Relaxed point defects in C2B9N9 (Pm)

Each is one defect in a periodic cell, named by the atoms that it adds and removes. Nearby atoms may have rearranged, and its site needn't be the most stable one. Unless it was free, the lattice is the bulk crystal's, which may come from another functional.

B in place of one N atom (B55C12N53, charge +2), loosely relaxed in r2SCAN+rVV10:
120
Lattice="-8.6461 0 -0.005 -0.0074 0 -9.7946 0 -12.4898 0" pbc="T T T"
C -7.242 -12.183 -9.757
C -4.338 -12.156 -9.79
B -6.394 -5.943 -9.767
N -4.955 -5.942 -9.762
B -2.072 -5.944 -9.772
N -0.63 -5.946 -9.762
C -2.159 -0.921 -9.76
C -0.75 -0.918 -9.763
B -8.561 -4.701 -9.746
N -7.117 -4.679 -9.719
B -4.235 -4.699 -9.724
N -2.797 -4.683 -9.735
B -6.395 -3.435 -9.671
B -2.077 -3.436 -9.744
N -0.639 -3.45 -9.739
B -8.597 -2.206 -9.732
N -7.139 -2.154 -9.658
N -2.818 -2.156 -9.716
N -4.956 -3.439 -9.645
B -4.258 -2.203 -9.581
C -6.513 -0.917 -9.618
C -5.065 -0.873 -9.396
B -5.635 -0.411 -7.793
B -5.051 -11.457 -7.157
N -3.651 -11.55 -6.779
N -5.8 -10.284 -6.847
B -5.124 -1.741 -6.793
B -7.349 -0.387 -6.837
N -7.942 -11.595 -6.705
B -7.236 -10.315 -6.721
B -0.773 -11.583 -6.594
B -2.923 -10.312 -6.614
N -1.477 -10.332 -6.553
N -7.967 -9.088 -6.584
B -5.082 -9.054 -6.622
N -3.643 -9.068 -6.585
N -7.991 -1.612 -6.623
N -3.701 -1.577 -6.582
B -2.959 -0.319 -6.645
N -1.51 -0.335 -6.557
B -0.764 -9.08 -6.532
B -7.253 -7.833 -6.512
N -5.814 -7.829 -6.5
B -2.926 -7.825 -6.493
N -1.486 -7.833 -6.49
N -7.982 -6.591 -6.455
B -0.775 -6.586 -6.451
B -7.288 -2.88 -6.508
N -5.848 -2.891 -6.497
B -2.962 -2.841 -6.453
B -0.812 -1.592 -6.529
B -5.095 -6.592 -6.427
N -3.656 -6.582 -6.436
B -7.268 -5.351 -6.412
N -5.827 -5.353 -6.385
B -2.941 -5.339 -6.41
N -1.505 -5.337 -6.421
N -8.001 -4.1 -6.425
B -5.107 -4.129 -6.399
N -3.671 -4.087 -6.405
B -0.798 -4.095 -6.423
N -1.518 -2.834 -6.449
N -4.339 -12.451 -3.301
B -1.459 -12.452 -3.312
B -5.779 -12.45 -3.31
N -0.016 -12.45 -3.325
B -7.945 -11.202 -3.322
N -6.502 -11.2 -3.314
B -3.619 -11.201 -3.316
N -2.179 -11.202 -3.318
B -5.781 -9.95 -3.297
N -4.34 -9.951 -3.294
B -1.46 -9.953 -3.296
N -0.017 -9.952 -3.286
B -7.943 -8.702 -3.264
B -3.619 -8.701 -3.271
N -2.178 -8.703 -3.256
B -7.943 -1.209 -3.295
N -6.499 -1.208 -3.286
B -3.617 -1.212 -3.272
N -2.177 -1.211 -3.276
N -6.501 -8.703 -3.248
B -5.78 -7.453 -3.231
N -4.339 -7.454 -3.23
B -1.457 -7.454 -3.231
N -0.015 -7.455 -3.221
B -7.94 -6.206 -3.209
N -6.499 -6.205 -3.197
B -3.617 -6.206 -3.208
N -2.176 -6.206 -3.2
B -5.779 -4.958 -3.197
N -4.338 -4.957 -3.186
B -1.456 -4.958 -3.197
N -0.014 -4.956 -3.192
B -7.941 -3.709 -3.221
N -6.499 -3.707 -3.209
B -3.617 -3.709 -3.2
N -2.175 -3.708 -3.196
B -5.778 -2.46 -3.242
N -4.337 -2.458 -3.222
B -1.457 -2.46 -3.242
N -0.014 -2.458 -3.249
C -5.039 -10.965 -0.162
B -4.244 -9.673 -0.171
C -2.14 -10.952 -0.086
C -0.727 -10.967 -0.075
C -6.458 -10.944 -0.08
B -8.579 -9.683 -0.085
N -7.109 -9.738 -0.095
N -2.794 -9.728 -0.107
B -2.059 -8.451 -0.062
B -6.374 -8.444 -0.089
N -4.944 -8.433 -0.106
C -2.893 -12.177 -0.025
C -0.043 -12.186 -0.017
N -0.62 -8.441 -0.046
B -8.547 -7.187 -0.016
N -7.106 -7.206 -0.018
B -4.222 -7.182 -0.034
N -2.783 -7.205 -0.017

B in place of one N atom (B55C12N53, charge -2), loosely relaxed in r2SCAN+rVV10:
120
Lattice="-8.6461 0 -0.005 -0.0074 0 -9.7946 0 -12.4898 0" pbc="T T T"
C -6.526 -11.288 -9.771
C -5.107 -11.291 -9.789
C -0.78 -11.282 -9.785
N -5.002 -8.765 -9.787
N -0.727 -8.753 -9.763
N -0.728 -6.239 -9.781
B -8.62 -5.014 -9.765
C -6.522 -1.225 -9.792
C -5.108 -1.223 -9.792
C -2.197 -1.226 -9.791
C -0.786 -1.222 -9.78
C -7.268 -0.015 -9.781
C -4.401 -0.008 -9.793
C -0.077 -0.009 -9.774
N -7.18 -10.072 -9.708
B -8.638 -9.986 -9.744
N -7.179 -4.951 -9.748
B -6.433 -8.799 -9.485
B -0.02 -7.494 -9.495
B -6.443 -6.211 -9.498
B -7.183 -7.507 -8.938
B -7.2 -7.503 -7.072
B -5.043 -11.239 -6.554
N -5.759 -10 -6.571
N -7.927 -8.762 -6.582
N -5.746 -7.503 -6.582
N -7.929 -6.242 -6.587
N -5.76 -5.004 -6.569
N -7.919 -11.254 -6.487
N -3.597 -11.25 -6.524
B -0.713 -11.247 -6.492
B -7.212 -9.981 -6.548
B -2.875 -9.996 -6.502
N -1.438 -10.006 -6.473
N -3.592 -8.751 -6.496
B -0.696 -8.754 -6.534
B -5.045 -8.732 -6.55
B -2.867 -7.502 -6.516
N -1.432 -7.503 -6.547
B -5.046 -6.274 -6.549
N -3.593 -6.252 -6.493
B -0.697 -6.252 -6.536
B -7.214 -5.024 -6.549
B -2.876 -5.009 -6.501
N -1.439 -4.997 -6.477
N -7.922 -3.75 -6.487
B -5.045 -3.766 -6.548
N -3.599 -3.754 -6.522
B -0.715 -3.757 -6.49
B -7.202 -2.509 -6.513
N -5.759 -2.505 -6.534
B -2.878 -2.508 -6.523
N -1.437 -2.503 -6.497
N -7.919 -1.257 -6.503
B -5.039 -1.256 -6.545
N -3.595 -1.257 -6.534
B -0.715 -1.256 -6.506
B -7.2 -0.004 -6.516
N -5.757 -0.009 -6.529
B -2.876 -0.005 -6.527
N -1.435 -0.01 -6.492
B -5.782 -12.473 -3.309
N -4.34 -12.475 -3.317
B -1.459 -12.473 -3.304
N -0.018 -12.475 -3.307
B -7.944 -11.224 -3.313
N -6.502 -11.226 -3.312
B -3.621 -11.225 -3.314
N -2.179 -11.225 -3.311
B -5.785 -9.973 -3.31
N -4.342 -9.978 -3.311
B -1.458 -9.975 -3.308
N -0.019 -9.977 -3.304
B -7.944 -8.726 -3.315
N -6.504 -8.728 -3.306
B -3.623 -8.727 -3.31
N -2.181 -8.728 -3.301
B -5.786 -7.48 -3.312
N -4.343 -7.479 -3.306
B -1.458 -7.479 -3.301
N -0.02 -7.479 -3.301
B -7.945 -6.234 -3.307
N -6.505 -6.23 -3.303
B -3.624 -6.233 -3.304
N -2.182 -6.23 -3.297
B -5.786 -4.986 -3.296
N -4.343 -4.98 -3.298
B -1.46 -4.984 -3.293
N -0.02 -4.98 -3.288
B -7.945 -3.735 -3.293
N -6.503 -3.732 -3.287
B -3.622 -3.733 -3.297
N -2.18 -3.732 -3.287
B -5.784 -2.483 -3.297
N -4.341 -2.482 -3.297
B -1.46 -2.483 -3.292
N -0.018 -2.482 -3.286
B -7.944 -1.232 -3.302
N -6.502 -1.234 -3.304
B -3.621 -1.232 -3.305
N -2.179 -1.234 -3.301
N -2.857 -10.054 -0.057
N -2.864 -7.51 -0.071
B -2.141 -6.245 -0.068
B -4.292 -4.998 -0.069
N -2.853 -4.973 -0.096
C -2.186 -11.281 -0.013
B -4.307 -10.002 -0.031
B -2.136 -8.771 -0.049
B -4.309 -7.495 -0.011
N -4.998 -6.226 -0.007
N -0.688 -3.752 -0.015
B -6.453 -3.725 -0.016
N -5.011 -3.743 -0.043
B -2.122 -3.733 -0.044
B -8.632 -2.506 -0.004
N -7.181 -2.454 -0.01
B -4.31 -2.503 -0.022
N -2.856 -2.462 -0.021
C -2.935 -0.01 -0.001

B in place of one N atom (B55C12N53, charge -1, atomic moments summing to 0.5 μB), loosely relaxed in r2SCAN+rVV10:
120
Lattice="-8.6461 0 -0.005 -0.0074 0 -9.7946 0 -12.4898 0" pbc="T T T"
C -6.531 -11.303 -9.793
B -8.643 -9.997 -9.761
N -4.984 -8.773 -9.778
N -0.743 -8.763 -9.763
N -4.989 -6.211 -9.789
N -0.743 -6.228 -9.778
B -8.619 -5.006 -9.782
N -7.175 -4.928 -9.754
N -7.18 -10.084 -9.719
B -6.413 -8.84 -9.54
B -0.065 -7.494 -9.544
B -6.422 -6.17 -9.544
B -7.182 -7.508 -9.171
B -5.041 -11.241 -6.571
N -3.598 -11.243 -6.569
B -5.041 -3.752 -6.559
N -3.597 -3.749 -6.561
B -7.204 -2.499 -6.569
N -5.762 -2.502 -6.58
B -2.879 -2.498 -6.583
N -1.437 -2.5 -6.57
N -7.921 -1.25 -6.581
B -5.043 -1.25 -6.6
N -3.6 -1.251 -6.595
B -0.717 -1.25 -6.584
B -7.202 -0.001 -6.578
N -5.76 -0.001 -6.577
B -2.877 -0.002 -6.59
N -1.436 -0.003 -6.568
N -7.922 -11.245 -6.536
B -0.716 -11.244 -6.548
B -7.204 -9.994 -6.5
N -5.76 -9.992 -6.522
B -2.876 -9.996 -6.536
N -1.437 -9.996 -6.513
B -5.036 -8.742 -6.486
N -3.592 -8.745 -6.503
B -0.711 -8.749 -6.476
B -7.199 -7.497 -6.479
B -2.871 -7.497 -6.5
N -1.43 -7.496 -6.485
B -5.037 -6.251 -6.481
N -3.593 -6.246 -6.498
B -0.712 -6.245 -6.473
B -7.204 -5.001 -6.49
N -5.759 -4.999 -6.51
B -2.875 -4.999 -6.529
N -1.436 -4.994 -6.507
N -7.92 -3.747 -6.526
B -0.715 -3.748 -6.537
N -7.923 -8.753 -6.425
N -5.748 -7.496 -6.419
N -7.923 -6.24 -6.422
N -4.34 -12.482 -3.359
N -2.181 -1.241 -3.351
B -5.782 -12.482 -3.343
B -1.459 -12.482 -3.342
N -0.018 -12.482 -3.347
B -7.945 -11.233 -3.313
N -6.504 -11.234 -3.318
B -3.622 -11.234 -3.326
N -2.18 -11.234 -3.328
B -5.784 -9.985 -3.274
N -4.341 -9.984 -3.286
B -1.459 -9.987 -3.282
N -0.018 -9.985 -3.268
B -3.62 -8.736 -3.258
N -2.178 -8.737 -3.254
B -5.784 -4.991 -3.252
N -4.341 -4.989 -3.264
B -1.459 -4.99 -3.26
B -7.945 -3.741 -3.283
N -6.503 -3.739 -3.279
B -3.622 -3.741 -3.299
N -2.179 -3.739 -3.292
B -5.784 -2.489 -3.322
N -4.342 -2.492 -3.329
B -1.461 -2.489 -3.322
N -0.019 -2.491 -3.315
B -7.945 -1.241 -3.342
N -6.504 -1.241 -3.348
B -3.622 -1.241 -3.35
B -7.943 -8.736 -3.237
N -6.502 -8.737 -3.232
B -5.784 -7.488 -3.223
N -4.34 -7.487 -3.236
B -1.457 -7.488 -3.236
N -0.017 -7.487 -3.221
B -7.943 -6.241 -3.226
N -6.502 -6.238 -3.225
B -3.62 -6.24 -3.249
N -2.178 -6.238 -3.247
N -0.018 -4.988 -3.244
N -2.861 -10.054 -0.064
B -2.149 -8.776 -0.051
N -2.864 -7.506 -0.064
B -2.153 -6.235 -0.068
B -4.282 -4.983 -0.072
N -2.85 -4.96 -0.098
N -5.008 -3.735 -0.062
B -2.114 -3.726 -0.068
B -4.309 -2.495 -0.056
N -2.855 -2.463 -0.054
C -5.106 -11.296 -0.013
C -2.192 -11.283 -0.035
C -0.78 -11.284 -0.017
B -4.305 -10.018 -0.037
B -4.304 -7.492 -0.005
B -6.449 -3.706 -0.041
N -0.68 -3.746 -0.043
B -8.634 -2.497 -0.044
N -7.182 -2.446 -0.05
C -6.514 -1.224 -0.038
C -5.102 -1.219 -0.037
C -2.192 -1.227 -0.033
C -0.782 -1.218 -0.028
C -7.266 -0.021 -0.021
C -4.391 -0.009 -0.03
C -2.935 -0.012 -0.03
C -0.072 -0.008 -0.016

C in place of one B atom (B53C13N54, charge -1), loosely relaxed in r2SCAN+rVV10:
120
Lattice="-8.6461 0 -0.005 -0.0074 0 -9.7946 0 -12.4898 0" pbc="T T T"
C -7.294 -12.48 -9.753
C -6.541 -11.257 -9.769
C -5.136 -11.259 -9.762
C -2.218 -11.254 -9.76
C -0.811 -11.256 -9.76
N -7.209 -10.007 -9.797
B -4.34 -9.979 -9.78
N -2.889 -10.007 -9.779
B -0.016 -9.98 -9.791
B -4.328 -4.986 -9.79
N -2.884 -4.97 -9.794
B -6.483 -3.713 -9.79
N -5.045 -3.74 -9.778
B -2.159 -3.713 -9.785
N -0.722 -3.741 -9.785
B -4.347 -2.483 -9.768
B -0.024 -2.482 -9.772
N -7.215 -2.45 -9.772
N -2.892 -2.448 -9.765
C -6.542 -1.207 -9.755
C -5.131 -1.201 -9.751
C -2.216 -1.207 -9.753
C -0.808 -1.202 -9.751
C -4.414 -12.473 -9.75
C -2.968 -12.479 -9.749
C -0.09 -12.469 -9.749
B -5.047 -11.247 -6.561
N -3.605 -11.245 -6.556
B -0.724 -11.247 -6.557
B -2.886 -9.999 -6.553
B -5.047 -1.252 -6.56
N -3.605 -1.254 -6.555
B -0.724 -1.251 -6.555
B -7.207 -0.004 -6.559
B -2.884 -0.004 -6.564
N -7.928 -11.245 -6.546
B -7.208 -9.998 -6.54
N -5.767 -9.996 -6.545
N -1.445 -9.996 -6.546
N -7.931 -8.747 -6.539
B -5.049 -8.749 -6.538
N -3.608 -8.748 -6.547
B -0.726 -8.749 -6.538
B -7.21 -7.5 -6.531
N -5.77 -7.498 -6.529
B -2.89 -7.5 -6.534
N -1.448 -7.498 -6.532
N -7.932 -6.251 -6.535
B -5.051 -6.251 -6.531
B -0.727 -6.251 -6.532
N -3.609 -6.249 -6.536
B -7.211 -5.001 -6.528
N -5.769 -5.001 -6.532
B -2.889 -5.001 -6.536
N -1.447 -5.001 -6.531
N -7.93 -3.752 -6.532
B -5.05 -3.751 -6.54
N -3.607 -3.751 -6.539
B -0.726 -3.751 -6.533
B -7.21 -2.5 -6.544
N -5.768 -2.503 -6.543
B -2.887 -2.5 -6.547
N -1.445 -2.503 -6.54
N -7.928 -1.253 -6.549
N -5.766 -0.004 -6.547
N -1.443 -0.004 -6.547
B -7.914 -11.245 -3.309
N -6.474 -11.237 -3.312
B -3.591 -11.245 -3.312
N -2.146 -11.248 -3.327
N -8.629 -9.992 -3.3
B -5.756 -9.983 -3.286
N -4.315 -10.002 -3.287
B -1.431 -9.995 -3.302
B -7.896 -8.744 -3.271
B -3.608 -8.743 -3.282
N -2.159 -8.745 -3.286
B -1.429 -7.506 -3.266
B -7.897 -6.268 -3.255
B -3.609 -6.269 -3.265
N -2.163 -6.264 -3.268
N -8.628 -5.016 -3.262
B -5.757 -5.03 -3.254
B -1.431 -5.018 -3.265
B -7.916 -3.762 -3.267
N -6.475 -3.772 -3.262
B -3.592 -3.764 -3.266
N -2.146 -3.762 -3.264
N -8.634 -2.512 -3.278
B -5.756 -2.513 -3.281
N -4.312 -2.512 -3.282
B -1.431 -2.506 -3.279
B -7.916 -1.257 -3.297
N -6.474 -1.259 -3.302
B -3.595 -1.257 -3.302
N -2.152 -1.259 -3.305
N -8.631 -0.006 -3.322
B -5.753 -0.003 -3.308
N -4.311 -0.007 -3.322
B -1.428 -0.008 -3.312
N -6.455 -8.718 -3.235
N -8.637 -7.505 -3.248
N -4.349 -7.507 -3.241
N -6.455 -6.292 -3.217
N -4.313 -5.008 -3.246
C -5.751 -7.504 -2.934
B -6.47 -8.745 -0.02
N -5.033 -8.724 -0.004
B -2.151 -8.746 -0.01
N -0.712 -8.723 -0.012
B -8.642 -7.478 -0.02
N -7.203 -7.491 -0.016
B -4.325 -7.477 -0.026
N -2.881 -7.49 -0.02
B -6.482 -6.234 -0.023
N -5.041 -6.227 -0.002
B -2.161 -6.232 -0.016
N -0.718 -6.23 -0.012
B -8.642 -4.986 -0.013
N -7.2 -4.971 -0.012

C in place of one N atom (B54C13N53, charge -1), loosely relaxed in r2SCAN+rVV10:
120
Lattice="-8.6461 0 -0.005 -0.0074 0 -9.7946 0 -12.4898 0" pbc="T T T"
B -4.319 -9.996 -9.752
B -2.155 -8.764 -9.751
B -4.32 -7.487 -9.755
N -2.878 -7.503 -9.755
N -5.01 -6.22 -9.755
B -2.16 -6.237 -9.761
B -8.628 -5.006 -9.761
B -4.302 -4.989 -9.771
N -2.866 -4.965 -9.77
N -7.187 -4.945 -9.754
B -6.462 -3.716 -9.767
N -5.021 -3.736 -9.771
B -2.133 -3.723 -9.769
N -0.699 -3.747 -9.763
B -8.648 -2.499 -9.766
B -4.318 -2.494 -9.769
N -2.865 -2.452 -9.765
N -7.196 -2.448 -9.762
C -6.528 -1.219 -9.755
C -5.115 -1.215 -9.755
C -2.199 -1.217 -9.753
C -0.787 -1.213 -9.75
C -0.085 -12.486 -9.743
C -6.531 -11.28 -9.744
C -5.114 -11.284 -9.744
C -2.199 -11.274 -9.744
C -0.786 -11.269 -9.739
N -7.189 -10.059 -9.739
B -8.644 -9.979 -9.745
N -2.871 -10.044 -9.749
B -6.457 -8.77 -9.734
N -5.003 -8.755 -9.747
N -0.735 -8.748 -9.739
B -8.65 -7.489 -9.74
C -7.193 -7.504 -9.709
B -6.467 -6.229 -9.741
N -0.737 -6.229 -9.746
C -7.276 -0.007 -9.746
C -4.405 -0.003 -9.749
C -2.947 -0.001 -9.747
B -5.046 -11.245 -6.555
B -7.21 -9.993 -6.551
B -7.21 -7.498 -6.577
B -5.046 -1.252 -6.553
B -7.207 -0.003 -6.551
N -7.927 -11.244 -6.543
N -3.604 -11.245 -6.542
B -0.722 -11.245 -6.544
N -5.767 -9.998 -6.548
B -2.886 -9.996 -6.539
N -1.445 -9.997 -6.53
N -7.932 -8.748 -6.54
B -5.051 -8.746 -6.547
N -3.607 -8.747 -6.533
B -0.724 -8.747 -6.539
N -5.767 -7.498 -6.538
B -2.887 -7.499 -6.535
N -1.447 -7.498 -6.53
B -5.052 -6.252 -6.543
B -0.725 -6.251 -6.536
N -7.933 -6.248 -6.537
N -3.608 -6.249 -6.528
B -7.211 -5.005 -6.544
N -5.769 -4.998 -6.54
B -2.887 -5.002 -6.532
N -1.446 -4.999 -6.524
N -7.93 -3.752 -6.535
B -5.049 -3.752 -6.543
N -3.606 -3.751 -6.534
B -0.725 -3.752 -6.532
B -7.209 -2.503 -6.544
N -5.768 -2.502 -6.543
B -2.885 -2.502 -6.54
N -1.443 -2.502 -6.532
N -7.927 -1.254 -6.543
N -3.603 -1.254 -6.543
B -0.723 -1.252 -6.544
N -5.766 -0.005 -6.541
B -2.883 -0.004 -6.547
N -1.442 -0.004 -6.531
B -5.774 -12.487 -3.307
N -4.333 -12.488 -3.317
B -1.451 -12.487 -3.303
N -0.01 -12.488 -3.311
B -7.936 -11.239 -3.299
N -6.495 -11.239 -3.304
B -3.613 -11.239 -3.299
N -2.172 -11.239 -3.298
B -5.777 -9.989 -3.287
N -4.334 -9.991 -3.283
B -1.452 -9.99 -3.277
N -0.011 -9.99 -3.277
B -7.937 -8.74 -3.27
N -6.497 -8.742 -3.281
B -3.616 -8.741 -3.264
N -2.175 -8.741 -3.26
B -5.78 -7.493 -3.258
N -4.337 -7.492 -3.253
B -1.452 -7.493 -3.256
N -0.014 -7.492 -3.268
B -7.938 -6.246 -3.259
N -6.497 -6.242 -3.272
B -3.617 -6.245 -3.254
N -2.175 -6.243 -3.251
B -5.778 -4.997 -3.265
N -4.335 -4.993 -3.261
B -1.453 -4.996 -3.257
N -0.012 -4.994 -3.255
B -7.938 -3.746 -3.274
N -6.496 -3.744 -3.272
B -3.615 -3.745 -3.274
N -2.173 -3.745 -3.265
B -5.775 -2.495 -3.291
N -4.333 -2.495 -3.29
B -1.452 -2.495 -3.285
N -0.01 -2.495 -3.284
B -7.936 -1.245 -3.305
N -6.494 -1.247 -3.308
B -3.613 -1.245 -3.305
N -2.171 -1.247 -3.305

N in place of one B atom (B53C12N55, charge +2), loosely relaxed in r2SCAN+rVV10:
120
Lattice="-8.6461 0 -0.005 -0.0074 0 -9.7946 0 -12.4898 0" pbc="T T T"
C -4.434 -12.48 -9.788
C -2.958 -12.47 -9.791
C -6.58 -11.295 -9.781
C -5.161 -11.271 -9.778
C -2.23 -11.248 -9.788
C -0.766 -11.237 -9.779
N -7.293 -10.061 -9.787
N -0.039 -10.065 -9.783
B -4.369 -9.999 -9.789
N -2.901 -10.044 -9.789
N -5.065 -8.759 -9.79
N -0.684 -8.842 -9.791
B -6.496 -8.75 -9.794
N -7.195 -7.521 -9.796
C -6.532 -1.25 -9.792
C -5.123 -1.217 -9.792
C -7.291 -0.025 -9.783
C -0.071 -0.013 -9.785
N -7.928 -11.236 -6.55
B -7.206 -12.488 -6.537
N -5.767 -12.485 -6.537
B -2.886 -12.486 -6.536
N -1.443 -12.485 -6.54
B -5.047 -11.238 -6.531
N -3.606 -11.236 -6.54
B -0.724 -11.238 -6.532
B -7.208 -9.988 -6.526
N -5.768 -9.987 -6.532
B -2.888 -9.988 -6.527
N -1.445 -9.987 -6.549
N -7.929 -8.738 -6.537
B -5.048 -8.737 -6.515
N -3.606 -8.738 -6.526
B -0.725 -8.737 -6.521
B -7.208 -7.487 -6.513
N -5.767 -7.489 -6.514
B -2.887 -7.488 -6.514
N -1.444 -7.489 -6.522
N -7.928 -6.24 -6.519
B -5.047 -6.239 -6.511
N -3.605 -6.24 -6.517
B -0.723 -6.239 -6.512
B -7.207 -4.991 -6.518
N -5.766 -4.991 -6.521
B -2.885 -4.991 -6.519
N -1.443 -4.991 -6.522
N -7.928 -3.743 -6.533
B -5.046 -3.742 -6.527
N -3.604 -3.742 -6.534
B -0.723 -3.743 -6.524
B -7.207 -2.495 -6.535
N -5.766 -2.493 -6.542
B -2.884 -2.494 -6.533
N -1.443 -2.493 -6.54
N -7.927 -1.245 -6.548
B -5.046 -1.245 -6.539
N -3.604 -1.244 -6.546
B -0.723 -1.246 -6.536
N -8.646 -12.483 -3.295
B -5.763 -12.485 -3.304
N -4.322 -12.483 -3.301
B -1.441 -12.485 -3.298
B -7.925 -11.237 -3.292
N -6.484 -11.235 -3.282
B -3.604 -11.237 -3.288
N -2.161 -11.234 -3.275
B -5.764 -9.988 -3.264
B -1.443 -9.987 -3.261
B -7.926 -3.74 -3.256
B -3.603 -3.74 -3.251
N -8.646 -2.491 -3.263
B -5.765 -2.491 -3.274
N -4.323 -2.491 -3.257
B -1.441 -2.492 -3.27
B -7.925 -1.244 -3.296
N -6.485 -1.242 -3.29
B -3.603 -1.242 -3.293
N -2.161 -1.242 -3.281
N -8.646 -9.986 -3.243
N -4.322 -9.986 -3.248
B -7.926 -8.736 -3.243
N -6.485 -8.738 -3.22
B -3.604 -8.736 -3.241
N -2.161 -8.737 -3.219
N -8.646 -7.488 -3.217
B -5.764 -7.486 -3.231
N -4.323 -7.488 -3.219
B -1.442 -7.486 -3.231
B -7.926 -6.237 -3.234
N -6.485 -6.239 -3.22
B -3.603 -6.238 -3.233
N -2.162 -6.239 -3.22
N -8.646 -4.989 -3.231
B -5.765 -4.989 -3.24
N -4.323 -4.989 -3.228
B -1.441 -4.989 -3.238
N -6.485 -3.74 -3.241
N -2.161 -3.74 -3.236
B -2.161 -8.8 -0.003
B -8.605 -7.525 -0.009
B -4.308 -7.512 -0.005
N -2.85 -7.545 -0.003
N -5.013 -6.263 -0.005
B -2.139 -6.269 -0.012
N -0.697 -6.299 -0.005
B -6.451 -6.249 -0.009
B -8.615 -5.031 -0.016
N -7.176 -5.002 -0.009
B -4.289 -5.014 -0.016
N -2.848 -5.003 -0.014
N -5.008 -3.758 -0.015
B -2.118 -3.751 -0.02
N -0.686 -3.772 -0.013
B -6.447 -3.749 -0.014
B -8.636 -2.517 -0.015
N -7.185 -2.473 -0.007
B -4.314 -2.509 -0.016
N -2.85 -2.452 -0.015
C -2.21 -1.225 -0.006
C -0.789 -1.206 -0.001

N in place of one B atom (B53C12N55, charge -2), loosely relaxed in r2SCAN+rVV10:
120
Lattice="-8.6461 0 -0.005 -0.0074 0 -9.7946 0 -12.4898 0" pbc="T T T"
C -2.207 -11.262 -9.793
C -0.792 -11.277 -9.765
B -8.642 -9.99 -9.778
N -7.19 -10.036 -9.771
B -8.628 -5.01 -9.779
N -7.188 -4.986 -9.774
N -5.027 -3.755 -9.756
N -0.705 -3.757 -9.768
B -6.463 -3.738 -9.754
B -8.65 -2.507 -9.751
N -2.871 -2.463 -9.769
C -2.204 -1.223 -9.755
C -2.946 -0.001 -9.759
C -6.527 -11.27 -9.745
C -5.114 -11.277 -9.744
N -7.197 -2.462 -9.733
B -4.325 -2.509 -9.748
C -6.526 -1.224 -9.726
C -5.112 -1.217 -9.726
C -0.79 -1.216 -9.745
C -7.27 -0.005 -9.73
C -4.405 0 -9.74
C -0.081 -0.001 -9.741
N -3.375 -8.741 -6.666
N -3.375 -6.243 -6.666
B -2.67 -12.484 -6.568
B -4.832 -11.227 -6.557
N -3.386 -11.237 -6.586
B -2.659 -9.982 -6.601
B -4.826 -8.72 -6.616
N -5.535 -7.492 -6.619
B -2.65 -7.493 -6.626
B -4.826 -6.266 -6.615
B -2.66 -5.004 -6.599
B -4.834 -3.759 -6.552
N -3.388 -3.748 -6.585
B -2.671 -2.5 -6.564
N -7.713 -1.248 -6.553
B -4.834 -1.246 -6.555
N -3.391 -1.248 -6.559
B -0.509 -1.246 -6.552
B -6.991 -12.484 -6.546
N -5.55 -12.486 -6.538
N -1.229 -12.488 -6.544
N -7.711 -11.239 -6.517
B -0.504 -11.235 -6.532
N -5.546 -9.985 -6.51
N -1.217 -9.988 -6.536
N -1.213 -7.493 -6.488
N -5.548 -5 -6.507
N -1.218 -4.998 -6.533
B -0.506 -3.75 -6.524
N -7.712 -3.746 -6.512
B -6.993 -2.5 -6.541
N -5.551 -2.498 -6.543
N -1.229 -2.497 -6.548
B -6.994 -9.974 -6.423
B -0.474 -8.737 -6.421
B -0.474 -6.25 -6.419
B -6.996 -5.013 -6.418
N -7.704 -8.75 -6.231
N -7.703 -6.236 -6.228
B -6.886 -7.494 -5.909
N -6.329 -7.49 -4.268
N -6.777 -8.696 -3.563
N -6.777 -6.285 -3.557
B -8.192 -8.738 -3.428
N -0.268 -7.492 -3.429
B -8.192 -6.247 -3.42
B -6.001 -12.462 -3.253
N -4.558 -12.472 -3.281
B -1.679 -12.48 -3.26
N -0.231 -12.483 -3.264
B -8.155 -11.224 -3.275
N -6.712 -11.193 -3.262
N -2.404 -11.233 -3.255
B -1.685 -9.983 -3.281
N -0.245 -9.99 -3.273
B -5.995 -9.894 -3.327
N -2.399 -8.741 -3.265
B -1.686 -7.493 -3.302
N -2.399 -6.244 -3.262
B -5.995 -5.09 -3.314
B -1.686 -5.003 -3.27
N -0.246 -4.994 -3.259
B -8.157 -3.76 -3.26
N -4.557 -2.512 -3.263
B -1.679 -2.502 -3.25
B -8.158 -1.244 -3.253
B -3.843 -1.245 -3.274
N -2.396 -1.248 -3.26
B -3.851 -11.2 -3.248
N -4.557 -9.932 -3.174
N -4.557 -5.053 -3.16
N -6.714 -3.789 -3.244
B -3.853 -3.785 -3.233
N -2.405 -3.75 -3.236
B -6 -2.521 -3.243
N -0.23 -2.499 -3.245
N -6.715 -1.248 -3.241
B -3.814 -8.689 -2.933
B -3.813 -6.298 -2.926
N -4.343 -7.494 -2.321
B -4.32 -7.495 -0.706
N -5.023 -8.759 -0.215
N -2.845 -7.512 -0.212
N -5.028 -6.233 -0.21
B -4.327 -9.977 -0.067
N -2.861 -10.03 -0.075
B -6.435 -8.762 -0.095
B -2.13 -8.74 -0.092
N -7.176 -7.51 -0.095
B -6.443 -6.251 -0.094
B -2.142 -6.274 -0.096
B -4.311 -5.022 -0.082
N -2.858 -4.992 -0.091
N -0.685 -8.742 -0.009
B -8.608 -7.495 -0.034
N -0.691 -6.25 -0.008
B -2.138 -3.746 -0.013
